Relaxed surfaces of K2Mg2S3O12 (P213)

Miller indices refer to the conventional cell with roughly a = 10.0 Å. A slab's termination, or an adsorbate's site, needn't be the most stable one. Unless it was free, the lattice is the bulk crystal's, which may come from another functional.

A (100) slab (16 K, 16 Mg, 96 O and 24 S atoms), relaxed in r2SCAN with the first 96 atoms held:
152
Lattice="9.9262 0 0 0 9.9262 0 0 0 36.5431" pbc="T T F"
S 0.187 2.142 12.081
O 1.595 2.472 12.327
Mg 0.98 8.946 12.329
O 6.652 5.018 12.567
O 2.612 4.936 12.743
K 9.445 5.444 12.827
O 1.928 7.205 12.903
S 7.784 8.698 13.122
O 9.361 2.351 13.336
O 4.398 2.612 13.281
O 9.184 8.238 13.253
O 4.221 6.652 13.364
S 2.821 6.191 13.495
O 6.891 7.685 13.714
K 4.482 9.445 13.789
O 7.575 0.027 13.874
O 1.689 9.871 14.05
O 6.558 2.492 14.29
Mg 5.943 5.943 14.288
S 5.15 2.821 14.536
Mg 8.29 1.637 14.945
O 2.492 5.945 14.903
O 5.018 4.221 14.997
K 1.815 3.148 15.124
O 7.685 5.368 15.236
O 4.558 1.928 15.55
S 1.228 9.739 15.45
O 9.899 0.565 15.66
O 8.945 3.368 15.8
O 0.982 8.331 15.78
O 0.027 5.528 15.92
O 5.368 6.891 16.03
S 8.698 4.776 16.13
O 2.241 0.405 16.343
K 8.111 8.111 16.456
Mg 1.637 6.6 16.635
O 4.908 9.184 16.583
O 7.435 0.982 16.677
S 4.776 7.784 17.044
Mg 3.983 0.98 17.292
O 3.368 7.455 17.29
O 8.238 4.908 17.53
O 2.351 4.991 17.706
K 5.444 4.482 17.79
O 3.035 2.722 17.866
S 7.105 1.228 18.085
O 5.705 1.689 18.216
O 0.565 7.314 18.244
O 0.742 3.275 18.327
O 5.528 7.575 18.299
S 2.142 3.735 18.458
O 7.998 2.241 18.677
K 0.481 0.481 18.753
O 7.314 9.899 18.837
O 3.275 0.055 19.013
Mg 8.946 3.983 19.251
O 8.331 7.435 19.253
S 9.739 7.105 19.499
O 2.472 3.982 19.866
Mg 6.6 8.29 19.908
O 9.871 5.705 19.96
K 3.148 6.778 20.087
O 7.205 4.558 20.2
S 3.735 0.187 20.413
O 0.405 7.998 20.513
O 4.991 9.361 20.623
O 3.982 1.595 20.743
O 5.945 6.558 20.763
O 4.936 4.398 20.883
O 9.521 3.035 20.993
S 6.191 5.15 21.093
O 2.722 9.521 21.307
K 6.778 1.815 21.42
O 0.055 0.742 21.546
Mg 3.326 3.326 21.598
O 7.455 8.945 21.64
S 0.187 2.142 22.007
O 1.595 2.472 22.253
Mg 0.98 8.946 22.255
O 6.652 5.018 22.493
O 2.612 4.936 22.669
K 9.445 5.444 22.754
O 1.928 7.205 22.829
S 7.784 8.698 23.048
O 4.398 2.612 23.207
O 9.184 8.238 23.18
O 9.361 2.351 23.262
O 4.221 6.652 23.29
S 2.821 6.191 23.421
O 6.891 7.685 23.64
K 4.482 9.445 23.716
O 7.575 0.027 23.8
O 1.689 9.871 23.976
O 6.558 2.492 24.216
Mg 5.943 5.943 24.214
S 5.15 2.821 24.462
O 2.349 4.952 7.749
O 2.528 2.533 8.069
K 0.86 0.548 8.199
O 0.396 7.508 8.245
O 0.394 3.605 8.325
S 1.911 3.779 8.479
O 8.197 8.109 9.197
O 3.105 9.644 9.156
S 9.554 7.541 9.467
K 2.805 6.748 9.628
Mg 9.149 4.307 9.662
O 2.134 4.037 9.961
O 9.366 6.176 10.066
Mg 6.556 8.138 10.243
O 7.239 4.332 10.323
S 3.707 0.064 10.43
O 0.338 8.33 10.49
O 5.088 9.372 10.486
O 3.908 1.508 10.65
O 5.954 6.362 10.643
O 4.965 4.221 11
O 9.496 3.044 11.085
S 6.195 4.989 11.148
Mg 3.234 3.304 11.522
O 0.052 0.758 11.611
K 6.635 1.794 11.586
O 2.926 9.412 11.551
O 7.448 8.965 11.722
O 2.484 5.924 24.821
O 5.015 4.205 24.932
Mg 8.197 1.659 25.021
K 1.671 3.169 24.957
O 7.889 5.477 24.992
S 1.232 9.9 25.395
O 0.002 0.742 25.543
O 4.533 1.919 25.458
O 8.871 3.455 25.894
O 0.991 8.528 25.9
S 8.67 4.899 26.113
O 0.125 5.517 26.057
O 5.301 6.559 26.053
O 2.276 0.632 26.22
Mg 1.593 6.751 26.3
O 4.403 8.713 26.477
O 7.097 0.926 26.582
Mg 4.186 0.656 26.881
K 7.768 8.142 26.915
S 4.591 7.348 27.076
O 3.234 6.781 27.347
O 8.068 5.245 27.387
S 6.874 1.184 28.064
O 5.357 1.358 28.218
K 5.823 4.415 28.345
O 5.359 7.381 28.298
O 7.491 2.43 28.474
O 7.312 0.011 28.794

A (110) slab (16 K, 16 Mg, 96 O and 24 S atoms), relaxed in r2SCAN with the first 87 atoms held:
152
Lattice="9.9262 0 0 0 14.0378 0 0 0 31.8884" pbc="T T F"
O 7.575 3.129 12.128
O 2.472 8.707 12.142
O 1.689 2.946 12.194
O 0.982 0.634 12.328
O 9.521 7.241 12.27
S 0.187 5.892 12.355
K 8.111 0 12.651
O 1.595 5.951 12.762
O 7.205 8.878 12.785
O 3.368 12.984 12.776
S 4.776 13.392 12.835
Mg 3.326 7.019 12.903
S 1.228 1.863 13.091
O 4.936 8.282 13.156
O 9.361 5.153 13.391
O 9.871 9.859 13.427
O 0.565 12.21 13.352
O 4.908 0.669 13.499
O 4.398 5.376 13.536
O 5.528 12.356 13.575
O 9.899 2.247 13.771
S 6.191 8.665 13.836
Mg 8.29 3.509 14.023
O 2.241 1.65 14.141
S 9.739 11.175 14.091
O 6.558 4.577 14.164
O 8.331 11.582 14.15
K 3.148 10.528 14.276
S 5.15 4.636 14.572
O 5.945 9.894 14.598
O 4.558 3.288 14.657
O 6.652 7.582 14.732
O 7.435 1.822 14.784
O 2.612 7.399 14.799
Mg 3.983 1.386 15.218
K 1.815 4.452 15.218
K 9.445 7.699 15.218
Mg 6.6 11.723 15.218
O 0.405 11.089 15.44
O 7.314 13.619 15.598
O 3.275 13.552 15.782
K 0.481 0 15.898
O 8.945 4.129 15.852
O 5.018 5.3 15.887
S 7.105 1 15.954
S 2.821 7.755 16.218
O 5.705 1.233 16.373
O 4.221 8.174 16.451
O 1.928 8.89 16.516
O 4.991 11.975 16.481
Mg 5.943 7.019 16.604
O 3.035 2.211 16.856
O 7.685 5.942 16.868
O 7.455 10.962 16.906
S 3.735 12.655 16.865
O 2.492 6.585 17.04
O 7.998 1.298 17.09
S 8.698 4.892 17.081
O 2.722 11.605 17.078
Mg 0.98 10.528 17.342
O 6.891 8.657 17.429
O 0.027 5.572 17.465
O 9.184 9.373 17.495
O 0.742 2.276 17.572
S 7.784 9.792 17.727
S 2.142 2.509 17.991
K 5.444 3.509 18.047
O 0.055 12.247 18.058
O 3.982 13.418 18.093
O 8.238 3.995 18.164
O 2.351 3.929 18.347
O 5.368 6.458 18.506
Mg 8.946 2.124 18.727
Mg 1.637 5.824 18.727
K 4.482 9.848 18.727
K 6.778 13.095 18.727
O 7.575 10.148 19.147
O 2.472 1.688 19.161
O 1.689 9.965 19.213
O 9.521 0.222 19.289
O 0.982 7.653 19.347
S 0.187 12.911 19.374
K 8.111 7.019 19.67
O 7.205 1.86 19.804
O 3.368 5.965 19.795
O 1.595 12.97 19.781
S 4.776 6.373 19.854
O 2.264 0.108 7.785
K 1.802 11.445 8.461
O 3.884 6.219 8.562
O 9.069 11.439 8.559
K 9.571 0.622 8.692
O 4.261 0.723 9.039
S 2.776 0.552 9.086
K 1.356 7.04 9.14
O 2.13 1.817 9.49
O 7.314 12.747 9.567
Mg 5.968 0.182 9.839
O 2.516 4.74 9.84
S 3.825 5.506 9.83
O 2.898 9.27 9.798
S 8.503 11.854 9.839
O 7.57 4.009 9.856
O 4.922 4.573 10.062
O 2.468 13.517 10.073
O 7.138 1.643 10.279
O 9.336 2.498 10.507
Mg 1.141 3.542 10.465
O 0.649 9.275 10.614
O 9.5 12.656 10.597
S 7.898 2.891 10.692
O 8.039 10.699 10.659
O 0.064 5.249 11.019
O 3.78 6.495 10.951
S 2.077 9.528 10.991
K 5.318 10.435 11.29
O 2.236 10.963 11.341
O 5.357 13.457 11.469
K 6.635 5.89 11.792
Mg 1.608 12.857 11.801
Mg 8.979 9.164 11.873
K 4.439 2.866 11.964
Mg 3.395 -0.001 19.9
S 1.221 8.887 20.134
O 0.031 2.895 20.241
O 4.862 1.529 20.277
O 9.341 12.117 20.343
O 0.813 5.161 20.382
O 4.921 7.693 20.469
O 4.673 12.688 20.504
O 5.507 5.315 20.576
O 9.886 9.269 20.778
S 6.23 1.679 20.932
Mg 8.241 10.465 21.047
S 0.001 4.122 21.063
O 8.534 4.654 21.081
O 2.262 8.65 21.154
O 4.6 10.451 21.228
O 6.673 11.671 21.302
K 3.098 3.547 21.416
S 5.218 11.782 21.574
O 6.13 2.954 21.724
O 6.576 0.563 21.75
O 7.323 8.797 21.808
Mg 6.855 4.763 21.945
Mg 4.089 8.777 21.939
O 0.526 3.868 22.383
O 7.022 6.553 22.609
O 4.882 12.196 22.895
S 6.88 7.999 23.006
O 5.409 8.227 23.213
O 7.637 8.309 24.174

A (111) slab (16 K, 16 Mg, 96 O and 24 S atoms), relaxed in r2SCAN with the first 57 atoms held:
152
Lattice="14.0378 0 0 7.0189 12.1571 0 0 0 27.7063" pbc="T T F"
K 13.357 3.66 12.068
K 18.228 9.738 12.068
K 10.528 10.916 12.068
O 10.095 1.06 12.296
O 2.89 2.885 12.296
O 8.072 8.212 12.296
O 12.4 0.298 12.398
O 1.077 1.27 12.398
Mg 14.038 8.105 12.376
O 7.58 10.59 12.398
O 5.72 1.398 12.76
O 9.967 4.255 12.76
O 5.369 6.504 12.76
S 11.264 0.855 13.157
S 2.127 1.974 13.157
K 7.019 4.052 13.178
S 7.665 9.328 13.157
K 16.605 5.534 13.393
K 10.528 7.167 13.393
K 14.98 11.613 13.393
O 13.657 6.427 13.511
O 15.681 8.614 13.511
O 12.775 9.273 13.511
O 3.024 0.973 13.776
O 11.683 2.132 13.776
O 6.349 9.052 13.776
O 15.485 2.778 14.195
O 8.701 9.515 14.195
O 17.928 12.021 14.195
O 12.166 4.877 14.519
O 17.769 8.098 14.519
O 12.178 11.339 14.519
Mg 4.895 1.226 14.645
Mg 10.528 3.626 14.645
Mg 5.633 7.305 14.645
O 8.81 2.458 14.696
O 4.742 3.299 14.696
O 7.504 6.401 14.696
S 13.302 5.778 14.791
S 16.42 8.63 14.791
S 12.391 9.905 14.791
K 0 0 14.932
O 14.471 5.035 15.271
O 11.162 9.264 15.271
O 16.479 10.015 15.271
O 6.797 1.371 15.435
O 9.452 5.201 15.435
O 4.808 5.585 15.435
S 8.146 1.806 15.846
S 4.51 4.2 15.846
S 8.401 6.152 15.846
O 12.883 6.787 15.789
O 15.756 7.763 15.789
O 13.474 9.764 15.789
Mg 15.233 3.362 16.156
Mg 9.333 9.441 16.156
Mg 17.547 11.511 16.156
O 1.825 0.503 7.63
O 12.689 1.329 7.63
O 6.542 10.325 7.63
O 3.933 0.066 8.742
O 12.015 3.373 8.742
O 5.109 8.718 8.742
S 2.542 0.646 8.847
S 12.207 1.879 8.847
S 6.307 9.632 8.847
O 16.193 6.492 8.954
O 11.564 7.045 8.954
O 14.357 10.777 8.954
O 10.87 1.311 9.223
O 2.719 2.088 9.223
Mg 12.215 5.193 9.177
Mg 17.471 7.982 9.177
O 7.467 8.759 9.223
Mg 12.427 11.14 9.177
K 7.019 4.052 9.393
O 14.058 5.55 9.528
O 11.816 9.365 9.528
O 16.24 9.399 9.528
O 13.13 1.662 10.021
O 20.072 10.54 10.021
O 8.912 12.113 10.021
S 15.373 5.935 10.052
S 11.492 8.033 10.052
S 15.249 10.345 10.052
Mg 9.451 1.295 10.496
Mg 3.415 3.325 10.496
Mg 8.191 7.537 10.496
O 5.214 2.299 10.553
O 9.44 3.366 10.553
O 16.014 4.723 10.6
O 6.403 6.492 10.553
O 10.121 8.084 10.6
O 15.978 11.507 10.6
Mg 0 0 10.824
O 11.214 5.002 10.897
O 18.137 7.211 10.897
O 12.762 12.101 10.897
O 7.434 1.685 11.088
O 4.761 4.876 11.088
O 8.861 5.596 11.088
O 15.23 6.903 11.153
O 12.401 7.673 11.153
O 14.482 9.738 11.153
S 6.011 1.329 11.318
S 9.881 4.541 11.318
S 5.164 6.287 11.318
O 8.913 0.631 16.249
O 3.109 4.123 16.249
O 9.035 7.404 16.249
O 13.379 2.489 16.259
O 19.23 10.342 16.259
O 9.504 11.483 16.259
O 4.157 1.061 16.558
O 11.041 3.069 16.558
O 5.859 8.027 16.558
O 11.826 0.784 16.877
O 1.785 1.523 16.877
O 7.446 9.85 16.877
S 2.865 0.507 17.042
S 12.167 2.228 17.042
Mg 14.038 8.105 16.995
S 6.025 9.423 17.042
O 8.117 2.677 17.064
O 5.279 3.789 17.064
O 7.661 5.691 17.064
Mg 7.019 4.052 17.54
O 15.029 4.129 18.028
O 10.099 9.234 18.028
O 16.985 10.951 18.028
O 14.821 6.547 18.07
O 12.297 8.205 18.07
O 14.995 9.562 18.07
K 12.167 5.408 18.257
K 17.308 7.833 18.257
K 12.638 11.073 18.257
O 2.983 0.224 18.479
O 12.352 2.471 18.479
O 5.721 9.461 18.479
K 0 0 18.594
K 9.867 1.277 18.925
K 3.191 2.973 18.925
S 15.187 5.359 18.889
K 7.998 7.907 18.925
S 11.085 8.483 18.889
S 15.842 10.473 18.889
O 16.615 5.461 19.275
O 10.46 7.195 19.275
O 15.039 11.658 19.275
O 14.297 5.229 20.027
O 11.418 9.318 20.027
O 16.398 9.767 20.027
